Relaxed point defects in InNbO4 (P2/c)

Each is one defect in a periodic cell, named by the atoms that it adds and removes. Nearby atoms may have rearranged, and its site needn't be the most stable one. Unless it was free, the lattice is the bulk crystal's, which may come from another functional.

O in place of one Nb atom (In16Nb15O65, charge -3), loosely relaxed in r2SCAN:
96
Lattice="9.7167 -5.7972 0.0095 -9.7167 -5.7972 -0.0095 0.1937 -5.7972 -10.3054" pbc="T T T"
O 8.689 -12.139 -10.136
O -5.639 -12.221 -9.978
O -0.907 -12.106 -9.975
O 3.974 -12.145 -10.009
O -0.732 -14.778 -9.846
O -5.971 -9.381 -9.776
O -1.108 -9.324 -9.801
O 3.782 -9.345 -9.811
O 0.264 -15.612 -9.139
In 2.585 -13.384 -9.054
In 2.561 -7.556 -9.053
In -2.255 -13.391 -8.973
Nb -4.659 -10.542 -9.036
Nb 0.173 -10.477 -9.021
Nb 4.999 -10.542 -8.999
In -2.23 -7.559 -8.998
O 6.31 -9.375 -8.259
O 1.086 -14.804 -8.228
O -3.444 -9.339 -8.23
O 1.437 -9.313 -8.23
O 5.989 -12.211 -8.051
O 1.23 -12.103 -8.053
O -3.633 -12.14 -8.022
O 1.397 -6.317 -7.883
O -0.926 -11.032 -7.457
O -5.762 -10.983 -7.415
O 3.91 -10.987 -7.389
O -6.069 -8.053 -7.252
O -1.087 -8.123 -7.287
O 3.776 -8.02 -7.264
O -1.221 -13.811 -7.182
O -1.11 -5.404 -7.172
In -7.32 -9.858 -6.59
Nb 0.084 -6.728 -6.583
Nb 0.135 -12.675 -6.499
In -2.277 -9.761 -6.463
In 7.388 -9.758 -6.425
In 2.506 -9.672 -6.429
Nb -4.795 -6.88 -6.437
Nb 4.972 -6.838 -6.405
O 1.351 -13.899 -5.693
O -3.508 -8.044 -5.659
O 1.338 -8.061 -5.61
O 6.217 -8.038 -5.611
O 1.179 -11.053 -5.525
O -3.697 -10.994 -5.472
O 5.974 -11.041 -5.477
O 1.164 -5.242 -5.405
O -0.988 -12.186 -4.934
O -5.856 -6.437 -4.824
O 3.892 -6.405 -4.814
O -6.052 -9.399 -4.727
O -1.197 -9.437 -4.662
O 3.685 -9.381 -4.651
O -0.895 -6.463 -4.7
O -1.195 -3.612 -4.641
Nb 0.122 -10.622 -3.895
Nb 4.927 -10.565 -3.861
Nb -4.791 -10.521 -3.874
In -7.262 -7.733 -3.891
In -2.321 -7.721 -3.867
In 2.416 -7.634 -3.881
In 7.434 -7.64 -3.836
Nb 0.014 -4.834 -3.822
O 1.018 -12.277 -3.055
O 1.34 -9.412 -3.078
O 6.17 -9.383 -3.071
O 1.338 -3.643 -3.071
O -3.534 -9.392 -3.022
O -3.723 -6.436 -2.918
O 5.97 -6.399 -2.904
O 1.109 -6.403 -2.786
O -1.008 -11.031 -2.299
O -5.828 -5.245 -2.251
O 3.837 -5.203 -2.26
O -1.041 -5.269 -2.194
O -1.22 -8.102 -2.071
O -6.077 -8.044 -2.082
O 3.643 -8.041 -2.111
O -1.202 -2.275 -2.119
In 2.47 -9.767 -1.285
Nb -4.788 -6.884 -1.308
Nb 4.884 -6.841 -1.318
In 2.415 -3.982 -1.27
In -2.369 -3.887 -1.3
In -2.278 -9.84 -1.171
Nb -0.013 -6.911 -1.211
Nb 0.064 -0.962 -1.158
O 1.374 -8.021 -0.55
O -8.389 -5.492 -0.594
O -3.502 -8.052 -0.487
O 6.083 -8.022 -0.462
O 1.213 -2.372 -0.436
O 1.07 -5.257 -0.266
O -3.77 -5.194 -0.342
O 5.912 -5.19 -0.311

O in place of one Nb atom (In16Nb15O65, charge -5), loosely relaxed in r2SCAN:
96
Lattice="9.7167 -5.7972 0.0095 -9.7167 -5.7972 -0.0095 0.1937 -5.7972 -10.3054" pbc="T T T"
O -0.874 -14.454 -10.251
O 8.621 -12.189 -10.223
O -5.69 -12.184 -9.975
O 3.992 -12.174 -10.006
O -0.993 -11.971 -9.951
O -5.99 -9.394 -9.774
O 3.734 -9.376 -9.798
O -1.102 -9.267 -9.796
In 2.542 -7.533 -9.052
In -2.225 -13.449 -9.017
In 2.589 -13.434 -9.033
Nb -4.683 -10.552 -9.015
Nb 5.034 -10.526 -9.036
Nb 0.182 -10.447 -9.025
In -2.214 -7.558 -8.978
O 8.583 -10.352 -8.263
O -3.423 -9.361 -8.246
O 1.441 -9.243 -8.225
O 6.133 -9.235 -8.213
O 6.055 -12.149 -8.07
O 1.358 -11.96 -8.108
O -3.643 -12.149 -8.044
O 1.343 -6.313 -7.863
O 1.235 -14.442 -7.795
O -5.775 -10.962 -7.386
O -0.827 -11.041 -7.446
O 3.959 -10.991 -7.397
O -1.064 -8.16 -7.283
O 3.736 -7.987 -7.254
O -5.908 -8.033 -7.25
O -1.275 -13.671 -7.15
O -1.121 -5.495 -7.125
Nb 0.342 -12.823 -6.637
In -7.327 -9.784 -6.511
In -2.251 -9.831 -6.5
In 2.548 -9.736 -6.469
In 7.416 -9.674 -6.481
Nb 0.183 -6.873 -6.495
Nb -4.738 -6.833 -6.444
Nb 4.975 -6.842 -6.416
O -3.457 -8.051 -5.713
O 1.253 -11.125 -5.565
O 1.393 -8.136 -5.603
O 6.21 -8.022 -5.581
O -3.687 -11.008 -5.481
O 6.031 -10.98 -5.481
O 1.355 -13.891 -5.416
O 1.224 -5.313 -5.357
O -0.868 -12.254 -4.941
O -0.901 -6.472 -4.798
O -5.795 -6.43 -4.824
O 3.897 -6.428 -4.806
O -1.171 -9.47 -4.724
O -6.017 -9.399 -4.697
O 3.711 -9.373 -4.681
O -1.175 -3.684 -4.661
Nb 0.122 -10.696 -3.976
In -2.347 -7.712 -3.958
Nb -4.777 -10.556 -3.867
Nb 4.955 -10.537 -3.873
In 7.513 -7.644 -3.858
In -7.195 -7.693 -3.794
In 2.418 -7.646 -3.828
Nb 0.051 -4.881 -3.779
O 1.355 -9.463 -3.13
O 6.191 -9.376 -3.054
O 1.097 -12.23 -2.967
O -3.527 -9.41 -3.044
O 1.349 -3.681 -3.032
O -3.744 -6.438 -2.944
O 5.988 -6.43 -2.909
O 1.042 -6.477 -2.793
O -1.026 -11.069 -2.371
O -1.197 -8.084 -2.314
O -5.862 -5.211 -2.289
O 3.833 -5.226 -2.261
O -1.076 -5.33 -2.201
O 3.671 -8.065 -2.105
O -1.151 -2.316 -2.14
O -6.085 -8.054 -2.039
In 2.416 -9.773 -1.294
Nb 4.898 -6.853 -1.311
Nb -4.804 -6.829 -1.317
In -2.336 -3.894 -1.287
In -2.228 -9.8 -1.213
In 2.402 -4.021 -1.244
Nb 0.067 -0.924 -1.165
Nb -0.162 -7.037 -1.11
O 1.403 -7.994 -0.56
O -3.634 -8.027 -0.506
O 6.092 -8.026 -0.453
O -8.502 -5.386 -0.47
O 1.227 -2.332 -0.451
O -3.81 -5.16 -0.362
O 1.005 -5.266 -0.3
O 5.913 -5.146 -0.346

O in place of one Nb atom (In16Nb15O65, charge +2, atomic moments summing to 2.5 μB), loosely relaxed in r2SCAN:
96
Lattice="9.7167 -5.7972 0.0095 -9.7167 -5.7972 -0.0095 0.1937 -5.7972 -10.3054" pbc="T T T"
O -5.721 -12.201 -9.978
O -0.874 -12.173 -9.999
O 4.035 -12.148 -9.982
O -0.963 -6.43 -9.975
O -6.093 -9.404 -9.784
O -1.115 -9.377 -9.813
O 3.814 -9.369 -9.817
O -0.713 -15.016 -9.718
In 2.579 -13.335 -9.091
O 0.176 -15.77 -9.021
Nb -4.749 -10.546 -9.019
Nb 0.17 -10.522 -9.013
Nb 5.063 -10.537 -9.003
In -2.328 -7.671 -8.994
In 2.644 -7.712 -9.023
In -2.275 -13.317 -8.947
O 1.057 -15.009 -8.31
O 6.354 -9.333 -8.266
O 1.416 -9.384 -8.157
O -3.517 -9.337 -8.217
O 1.2 -12.17 -8.019
O -3.695 -12.115 -8.008
O 6.091 -12.149 -7.994
O 1.311 -6.451 -8.043
O -5.844 -11.005 -7.406
O -0.937 -11.02 -7.41
O 3.957 -11.007 -7.413
O -1.124 -8.054 -7.268
O -6.086 -8.034 -7.291
O -1.181 -13.801 -7.169
O 3.758 -8.069 -7.212
O -1.197 -5.476 -6.948
Nb 0.286 -6.923 -6.598
In -7.229 -9.764 -6.479
In -2.343 -9.754 -6.466
Nb -4.794 -6.871 -6.452
Nb 0.122 -12.629 -6.419
In 2.566 -9.796 -6.393
In 7.27 -9.652 -6.383
Nb 4.916 -6.812 -6.408
O -3.538 -8.053 -5.66
O 1.358 -13.86 -5.643
O 1.375 -8.098 -5.595
O 6.182 -7.986 -5.59
O 1.046 -5.2 -5.565
O 5.997 -11.052 -5.448
O -3.705 -10.999 -5.448
O 1.148 -11.026 -5.413
O -0.942 -6.462 -4.781
O -5.851 -6.379 -4.848
O 3.839 -6.34 -4.823
O -0.91 -12.188 -4.744
O -6.049 -9.363 -4.701
O -1.23 -9.333 -4.659
O -1.212 -3.578 -4.66
O 3.686 -9.357 -4.629
Nb -4.801 -10.525 -3.859
Nb 0.018 -10.481 -3.861
In -7.152 -7.682 -3.878
In -2.433 -7.679 -3.852
In 2.493 -7.627 -3.858
Nb 0.065 -4.697 -3.853
Nb 4.947 -10.536 -3.846
In 7.352 -7.613 -3.841
O 1.305 -9.335 -3.077
O 6.191 -9.337 -3.065
O 1.329 -3.522 -3.079
O -3.556 -9.356 -3.023
O 1.055 -6.372 -2.961
O -3.721 -6.385 -2.867
O 5.987 -6.343 -2.879
O 1.253 -12.07 -2.79
O -1.015 -5.21 -2.264
O 3.826 -5.202 -2.251
O -0.959 -11.042 -2.195
O -5.769 -5.201 -2.228
O -1.225 -8.084 -2.059
O -6.078 -8.034 -2.055
O 3.65 -7.996 -2.099
O -1.223 -2.311 -2.126
In 2.528 -9.68 -1.355
O -8.187 -5.808 -1.431
In -2.364 -9.783 -1.259
Nb -4.802 -6.869 -1.264
Nb -0.002 -6.841 -1.301
Nb 4.91 -6.82 -1.296
In -2.44 -3.987 -1.288
In 2.436 -3.96 -1.267
Nb -0.148 -1.162 -1.086
O 1.299 -8.031 -0.559
O 6.094 -8.06 -0.487
O -3.494 -8.043 -0.455
O 1.172 -2.375 -0.38
O 1.081 -5.258 -0.292
O -3.804 -5.224 -0.271
O 5.977 -5.22 -0.295

O in place of one Nb atom (In16Nb15O65, charge +4, atomic moments summing to 2.5 μB), loosely relaxed in r2SCAN:
96
Lattice="9.7167 -5.7972 0.0095 -9.7167 -5.7972 -0.0095 0.1937 -5.7972 -10.3054" pbc="T T T"
O -6.396 -12.021 -10.148
O -0.72 -6.455 -10.053
O -0.911 -12.198 -9.998
O 4.052 -12.087 -10.034
O -1.154 -9.408 -9.797
O -6.019 -9.273 -9.769
O 3.814 -9.319 -9.815
O -0.684 -15.066 -9.719
In 2.641 -13.236 -9.064
O 0.147 -15.782 -9.02
In -2.351 -13.274 -8.954
Nb 0.1 -10.599 -9.024
Nb 5.053 -10.516 -9.008
In 2.439 -7.878 -8.951
In -2.188 -7.543 -9.048
Nb -4.716 -10.368 -8.912
O 0.975 -15.064 -8.329
O 6.359 -9.312 -8.306
O -3.46 -9.253 -8.167
O -3.862 -12.124 -8.122
O 1.336 -9.471 -8.114
O 1.171 -12.214 -8.015
O 6.113 -12.148 -8.018
O 1.281 -6.367 -7.954
O -5.926 -10.991 -7.464
O -1.003 -11.096 -7.425
O 3.953 -11.027 -7.446
O -1.114 -5.398 -7.36
O -1.16 -13.856 -7.261
O -6.046 -8.051 -7.282
O -1.118 -8.041 -7.252
O 3.67 -8.059 -7.233
In 7.352 -9.723 -6.453
Nb 0.096 -12.661 -6.405
In -7.189 -9.76 -6.374
In -2.278 -9.774 -6.413
In 2.546 -9.841 -6.395
Nb -4.731 -6.893 -6.45
Nb 4.885 -6.845 -6.428
Nb 0.065 -6.899 -6.309
O 1.35 -13.894 -5.676
O 6.176 -8.014 -5.68
O -3.483 -8.058 -5.64
O 1.375 -8.068 -5.63
O -3.751 -10.999 -5.53
O 6.001 -11.03 -5.504
O 1.043 -5.189 -5.527
O 1.174 -11.087 -5.421
O -5.824 -6.38 -4.861
O 3.823 -6.308 -4.862
O -0.961 -12.204 -4.785
O 3.695 -9.307 -4.676
O -0.966 -6.435 -4.737
O -1.222 -3.58 -4.681
O -1.13 -9.405 -4.643
O -6.033 -9.301 -4.644
Nb -4.783 -10.509 -3.892
Nb 4.919 -10.517 -3.935
In 7.325 -7.667 -3.89
In -7.225 -7.616 -3.862
In 2.493 -7.593 -3.873
Nb 0.126 -10.584 -3.798
In -2.305 -7.75 -3.848
Nb 0.019 -4.716 -3.822
O -3.524 -9.353 -3.052
O 6.169 -9.386 -3.063
O 1.368 -9.346 -3.059
O 1.317 -3.564 -3.078
O -3.671 -6.426 -2.942
O 1.098 -6.366 -2.882
O 6.027 -6.337 -2.912
O 1.16 -12.176 -2.815
O -5.805 -5.209 -2.294
O 3.883 -5.185 -2.272
O -1.041 -5.23 -2.216
O -0.901 -11.022 -2.138
O 3.691 -7.949 -2.132
O -1.261 -2.355 -2.132
O -1.21 -8.116 -1.993
O -6.076 -7.988 -2.044
In 2.605 -9.595 -1.362
Nb -4.724 -6.826 -1.444
In -2.385 -9.803 -1.297
Nb 0.034 -6.847 -1.29
Nb 4.972 -6.8 -1.313
In -2.49 -4.005 -1.257
In 2.467 -4.001 -1.291
Nb -0.045 -1.229 -1.293
O 1.286 -8.072 -0.468
O 6.126 -8.052 -0.463
O -3.544 -7.992 -0.481
O 1.214 -2.42 -0.466
O -7.701 -5.663 -0.318
O 1.088 -5.291 -0.261
O 6.027 -5.232 -0.281
O -4.011 -5.244 -0.248

O in place of one Nb atom (In16Nb15O65, charge -2, atomic moments summing to 0.9 μB), loosely relaxed in r2SCAN:
96
Lattice="9.7167 -5.7972 0.0095 -9.7167 -5.7972 -0.0095 0.1937 -5.7972 -10.3054" pbc="T T T"
O -1.015 -6.403 -10.106
O -5.65 -12.209 -9.989
O -0.874 -12.172 -9.975
O 3.986 -12.125 -10.02
O -5.99 -9.358 -9.776
O -1.102 -9.36 -9.805
O 3.798 -9.345 -9.821
O -0.721 -15.002 -9.729
In 2.612 -13.356 -9.07
In 2.588 -7.595 -9.05
O 0.17 -15.782 -9.021
In -2.274 -13.355 -8.971
Nb -4.678 -10.533 -9.044
Nb 0.169 -10.51 -9.019
Nb 5.015 -10.533 -8.995
In -2.25 -7.596 -8.989
O 1.06 -15.004 -8.312
O 6.328 -9.358 -8.266
O 1.44 -9.358 -8.236
O -3.46 -9.344 -8.221
O 1.212 -12.171 -8.065
O 5.986 -12.21 -8.052
O -3.649 -12.125 -8.021
O 1.353 -6.4 -7.932
O -5.787 -10.995 -7.427
O -0.934 -11.041 -7.45
O 3.91 -10.986 -7.401
O -6.087 -8.053 -7.27
O -1.108 -8.126 -7.274
O 3.783 -8.032 -7.256
O -1.181 -13.824 -7.224
O -1.093 -5.384 -7.176
Nb 0.089 -6.74 -6.598
Nb 0.119 -12.652 -6.469
In -7.229 -9.832 -6.494
In -2.279 -9.753 -6.451
In 7.385 -9.755 -6.424
In 2.509 -9.676 -6.425
Nb -4.792 -6.876 -6.438
Nb 4.973 -6.838 -6.407
O 1.347 -13.904 -5.721
O -3.514 -8.03 -5.656
O 1.347 -8.053 -5.622
O 6.232 -8.026 -5.621
O -3.703 -10.986 -5.476
O 1.166 -11.042 -5.523
O 5.97 -11.039 -5.483
O 1.168 -5.229 -5.438
O -1 -12.177 -4.917
O -5.862 -6.421 -4.834
O 3.888 -6.379 -4.823
O -6.036 -9.36 -4.7
O -0.893 -6.444 -4.698
O -1.189 -3.585 -4.652
O -1.198 -9.419 -4.647
O 3.691 -9.374 -4.649
Nb 0.122 -10.604 -3.877
Nb 4.931 -10.563 -3.863
Nb -4.786 -10.518 -3.871
In -7.267 -7.698 -3.885
In -2.304 -7.699 -3.858
In 2.437 -7.634 -3.9
Nb 0.022 -4.808 -3.857
In 7.427 -7.633 -3.824
O 1.334 -9.382 -3.083
O 6.171 -9.374 -3.077
O 1.344 -3.624 -3.09
O 1.036 -12.242 -3.037
O -3.534 -9.36 -3.044
O -3.711 -6.422 -2.91
O 5.974 -6.38 -2.901
O 1.144 -6.381 -2.817
O -1.024 -11.025 -2.295
O -5.826 -5.243 -2.251
O 3.847 -5.19 -2.259
O -1.022 -5.245 -2.211
O -6.06 -8.032 -2.086
O 3.627 -8.028 -2.101
O -1.204 -2.256 -2.111
O -1.204 -8.108 -2.012
In 2.473 -9.757 -1.3
Nb -4.782 -6.876 -1.307
Nb 0.024 -6.854 -1.265
Nb 4.887 -6.84 -1.318
In 2.421 -3.959 -1.283
In -2.368 -3.88 -1.31
In -2.344 -9.83 -1.245
Nb 0.055 -0.944 -1.137
O -8.482 -5.383 -0.566
O -3.487 -8.053 -0.474
O 1.322 -8.027 -0.508
O 6.076 -8.033 -0.468
O 1.253 -2.329 -0.46
O -3.767 -5.188 -0.331
O 1.078 -5.244 -0.282
O 5.93 -5.199 -0.307

O in place of one Nb atom (In16Nb15O65, charge -4, atomic moments summing to 0.9 μB), loosely relaxed in r2SCAN:
96
Lattice="9.7167 -5.7972 0.0095 -9.7167 -5.7972 -0.0095 0.1937 -5.7972 -10.3054" pbc="T T T"
O 8.631 -12.174 -10.126
O -5.704 -12.188 -9.975
O 4.01 -12.183 -9.981
O -0.986 -11.985 -9.947
O -5.991 -9.401 -9.769
O 3.766 -9.384 -9.776
O -1.104 -9.286 -9.781
In -2.212 -13.469 -9.015
In 2.572 -13.445 -9.036
Nb -4.695 -10.572 -9.017
Nb 5.059 -10.56 -9.036
Nb 0.189 -10.467 -9.032
In -2.261 -7.62 -9.006
In 2.565 -7.574 -9.038
O 9.12 -10.346 -8.421
O -3.419 -9.396 -8.236
O 6.323 -9.384 -8.23
O 1.425 -9.256 -8.196
O 1.345 -11.979 -8.091
O -3.656 -12.194 -8.048
O 6.074 -12.173 -8.049
O 1.368 -6.353 -7.857
O 1.224 -14.481 -7.811
O -5.779 -10.982 -7.388
O -0.849 -11.043 -7.449
O 3.982 -10.995 -7.393
O -5.921 -8.039 -7.256
O -1.104 -8.027 -7.261
O -0.991 -5.222 -7.299
O -1.26 -13.77 -7.16
O 3.763 -8.034 -7.245
Nb 0.311 -12.823 -6.62
In -7.306 -9.769 -6.514
In -2.254 -9.827 -6.486
In 2.556 -9.765 -6.464
Nb 0.233 -6.889 -6.475
In 7.368 -9.679 -6.351
Nb -4.755 -6.845 -6.439
Nb 4.969 -6.842 -6.409
O -3.481 -8.072 -5.713
O 1.233 -11.112 -5.554
O 1.38 -8.132 -5.594
O 6.203 -8.011 -5.556
O -3.706 -11.01 -5.479
O 1.359 -13.861 -5.429
O 6.024 -11.015 -5.446
O 1.188 -5.283 -5.396
O -0.896 -12.244 -4.958
O -0.979 -6.371 -4.912
O -5.814 -6.429 -4.824
O 3.868 -6.423 -4.81
O -1.167 -9.45 -4.731
O -6.043 -9.393 -4.694
O 3.697 -9.375 -4.677
O -1.176 -3.641 -4.604
Nb 0.11 -10.693 -3.958
In -2.35 -7.663 -4
Nb -4.801 -10.55 -3.872
Nb 4.931 -10.541 -3.843
In -7.214 -7.673 -3.781
In 2.438 -7.661 -3.811
In 7.512 -7.612 -3.817
Nb 0.062 -4.871 -3.77
O 1.344 -9.459 -3.127
O -3.555 -9.386 -3.069
O 6.177 -9.381 -3.051
O 1.06 -12.233 -2.955
O 1.343 -3.669 -3.031
O 1.009 -6.487 -2.855
O -3.758 -6.437 -2.933
O 5.97 -6.418 -2.908
O -1.057 -11.072 -2.36
O -1.218 -8.061 -2.359
O -5.885 -5.221 -2.276
O 3.816 -5.228 -2.254
O -1.078 -5.331 -2.205
O 3.667 -8.072 -2.096
O -1.184 -2.293 -2.085
O -6.096 -8.057 -2.035
In -2.281 -9.753 -1.283
In 2.406 -9.769 -1.285
Nb -4.809 -6.839 -1.309
Nb 4.892 -6.85 -1.312
In -2.344 -3.91 -1.287
In 2.408 -3.997 -1.233
Nb -0.178 -7.044 -1.126
Nb 0.039 -0.907 -1.122
O 1.405 -7.975 -0.578
O -3.652 -8.044 -0.485
O 6.077 -8.046 -0.469
O -8.534 -5.361 -0.472
O -3.814 -5.177 -0.359
O 5.925 -5.166 -0.356
O 1.226 -2.319 -0.436
O 1.012 -5.265 -0.308
O -1.074 -8.647 -0.006

O in place of one In atom (In15Nb16O65, charge +1), loosely relaxed in r2SCAN:
96
Lattice="9.7167 -5.7972 0.0095 -9.7167 -5.7972 -0.0095 0.1937 -5.7972 -10.3054" pbc="T T T"
O -5.701 -12.193 -9.969
O -0.948 -6.397 -10.036
O -0.762 -12.166 -9.94
O -1.082 -9.303 -9.873
O -1.169 -15.173 -9.824
O -5.823 -9.409 -9.843
O 3.758 -9.373 -9.796
O 3.492 -12.206 -9.706
Nb 0.183 -10.443 -9.169
In -2.22 -13.403 -9.056
Nb 0.157 -16.331 -9.043
O 2.618 -12.938 -9.016
Nb -4.677 -10.534 -9.002
In -2.299 -7.608 -8.989
In 2.598 -7.615 -9.018
Nb 5.015 -10.443 -8.87
O 1.756 -12.195 -8.341
O 1.307 -15.205 -8.207
O -3.347 -9.378 -8.222
O 1.441 -9.375 -8.238
O 6.28 -9.3 -8.165
O 5.966 -12.163 -8.091
O 1.182 -6.395 -8.075
O -3.573 -12.192 -8.008
O -0.669 -11.091 -7.483
O -5.761 -11.034 -7.406
O -0.983 -5.274 -7.444
O -1.094 -13.824 -7.257
O 3.907 -10.986 -7.334
O -1.101 -8.075 -7.258
O -5.894 -8.107 -7.16
O 3.752 -8.052 -7.245
In -7.186 -9.707 -6.556
In -2.25 -9.773 -6.465
Nb 5.014 -6.857 -6.454
Nb 0.113 -6.827 -6.458
In 7.442 -9.792 -6.411
In 2.507 -9.699 -6.4
Nb -4.756 -6.883 -6.426
Nb 0.02 -12.638 -6.309
O 1.398 -13.776 -5.699
O 6.247 -8.06 -5.644
O -3.449 -8.033 -5.646
O 1.373 -8.012 -5.638
O -3.667 -11.008 -5.482
O 1.147 -11.025 -5.465
O 1.167 -5.197 -5.507
O 6.023 -10.997 -5.439
O -1.029 -12.232 -4.82
O -5.836 -6.384 -4.817
O -0.966 -6.38 -4.848
O 3.943 -6.397 -4.811
O -1.16 -9.406 -4.676
O -6.052 -9.347 -4.698
O -1.134 -3.552 -4.687
O 3.663 -9.348 -4.633
Nb 4.9 -10.571 -3.859
Nb -4.824 -10.525 -3.938
In 7.357 -7.763 -3.86
In -7.234 -7.627 -3.881
In -2.355 -7.646 -3.869
In 2.52 -7.626 -3.858
Nb 0.101 -4.773 -3.87
Nb 0.111 -10.526 -3.801
O -3.552 -9.406 -3.065
O 1.344 -3.552 -3.099
O 6.136 -9.35 -3.044
O 1.342 -9.349 -3.047
O 1.058 -12.195 -2.918
O -3.747 -6.381 -2.892
O 1.122 -6.385 -2.921
O 6.028 -6.434 -2.906
O -1.044 -11.006 -2.254
O -1.018 -5.2 -2.29
O 3.857 -5.227 -2.263
O -5.883 -5.197 -2.233
O -6.088 -8.011 -2.099
O -1.265 -8.032 -2.091
O -1.248 -2.264 -2.085
O 3.604 -7.978 -2.03
Nb 4.98 -6.842 -1.415
In -2.463 -9.771 -1.274
Nb 0.048 -6.887 -1.31
Nb -4.827 -6.827 -1.281
In -2.44 -3.997 -1.32
In 2.496 -3.903 -1.327
Nb -0.014 -1.061 -1.274
In 2.471 -9.71 -1.184
O 1.18 -8.114 -0.581
O -3.612 -8.074 -0.48
O 6.097 -8.029 -0.471
O 1.248 -2.257 -0.483
O 1.098 -5.191 -0.396
O 1.048 -11.037 -0.332
O -3.728 -5.276 -0.295
O 5.68 -5.29 -0.247

O in place of one In atom (In15Nb16O65, charge -1), loosely relaxed in r2SCAN:
96
Lattice="9.7167 -5.7972 0.0095 -9.7167 -5.7972 -0.0095 0.1937 -5.7972 -10.3054" pbc="T T T"
O 4.05 -12.075 -10.082
O -5.707 -12.191 -9.983
O -0.86 -6.442 -10.011
O -0.803 -12.206 -9.913
O 3.792 -9.324 -9.85
O -1.088 -15.16 -9.846
O -5.827 -9.383 -9.836
O -1.064 -9.361 -9.842
Nb 0.163 -16.358 -9.052
Nb 5.011 -10.564 -9.094
Nb 0.169 -10.536 -9.094
In -2.253 -13.47 -9.045
Nb -4.675 -10.533 -9.036
In -2.262 -7.644 -9.021
In 2.593 -7.645 -9.049
O 2.539 -13.021 -8.254
O 1.432 -9.374 -8.266
O 6.304 -9.389 -8.259
O -3.392 -9.368 -8.215
O 1.317 -15.298 -8.146
O 6.035 -12.217 -8.072
O 1.193 -6.442 -8.06
O -3.609 -12.206 -8.047
O 1.542 -12.095 -7.735
O -0.776 -11.062 -7.42
O -5.744 -10.974 -7.409
O 4.029 -10.905 -7.386
O -0.981 -5.289 -7.447
O -1.106 -13.837 -7.255
O 3.71 -8.021 -7.253
O 3.401 -13.542 -7.22
O -1.124 -8.082 -7.244
In -7.205 -9.761 -6.494
In -2.262 -9.794 -6.465
In 2.507 -9.789 -6.473
In 7.412 -9.767 -6.472
Nb 0.117 -6.851 -6.463
Nb 4.981 -6.862 -6.474
Nb -4.693 -6.707 -6.43
Nb 0.081 -12.698 -6.338
O 1.355 -8.06 -5.651
O 6.221 -8.061 -5.666
O -3.541 -8.028 -5.709
O 1.313 -13.898 -5.578
O -3.659 -11.032 -5.494
O 6.013 -11.027 -5.468
O 1.144 -5.246 -5.478
O 1.153 -11.026 -5.414
O -1 -6.382 -4.856
O 3.897 -6.381 -4.865
O -1.001 -12.184 -4.82
O -6.016 -9.349 -4.753
O -5.852 -6.359 -4.821
O -1.184 -9.372 -4.668
O 3.661 -9.367 -4.698
O -1.197 -3.565 -4.688
Nb -4.772 -10.56 -3.908
In -7.205 -7.668 -3.873
In 7.308 -7.65 -3.861
In -2.375 -7.635 -3.89
In 2.504 -7.626 -3.883
Nb 0.044 -4.764 -3.865
Nb 0.103 -10.516 -3.829
Nb 4.848 -10.541 -3.816
O 1.349 -9.354 -3.053
O 6.152 -9.365 -3.092
O -3.547 -9.34 -3.117
O 1.324 -3.585 -3.085
O 1.111 -12.195 -2.92
O -3.78 -6.377 -2.924
O 1.11 -6.387 -2.909
O 5.974 -6.35 -2.917
O -1.003 -11.026 -2.259
O -1.039 -5.202 -2.28
O 3.841 -5.207 -2.309
O -5.901 -5.175 -2.226
O -6.08 -8.026 -2.1
O -1.26 -8.014 -2.112
O 3.65 -8.036 -2.132
O -1.227 -2.254 -2.119
In -2.386 -9.738 -1.336
Nb 0.07 -6.894 -1.273
Nb -4.824 -6.841 -1.287
Nb 4.864 -6.839 -1.258
In -2.427 -3.951 -1.326
In 2.469 -3.976 -1.314
Nb 0.026 -1.069 -1.308
In 2.461 -9.66 -1.18
O 1.177 -8.115 -0.564
O -3.586 -8.043 -0.521
O 6.152 -8.044 -0.498
O 1.276 -2.271 -0.523
O 1.086 -11.052 -0.334
O -3.74 -5.253 -0.334
O 1.073 -5.219 -0.344
O 6.002 -5.202 -0.349
